Relaxed structures from a DFT study of gaseous BHCl; name: chlorohydridoboron

They can include metastable forms and fragments. An ion may have rearranged or come apart. Learned potentials proposed many of the starting structures.

The neutral form of BHCl (1 B, 1 Cl and 1 H atoms, doublet), relaxed in ωB97X-D3(BJ):
3
pbc="F F F"
B 0.061 0.414 0.24
H -1.062 0.162 0.559
Cl 1 -0.575 -0.798

The cation of BHCl (1 B, 1 Cl and 1 H atoms, charge +1, singlet), relaxed in ωB97X-D3(BJ):
3
pbc="F F F"
B -0.118 0.028 0.067
H -1.112 0.277 0.643
Cl 1.23 -0.306 -0.71

The anion of BHCl (1 B, 1 Cl and 1 H atoms, charge -1, singlet), relaxed in ωB97X-D3(BJ):
3
pbc="F F F"
B -0.002 0.596 0.375
H -1.04 -0.083 0.411
Cl 1.042 -0.513 -0.786
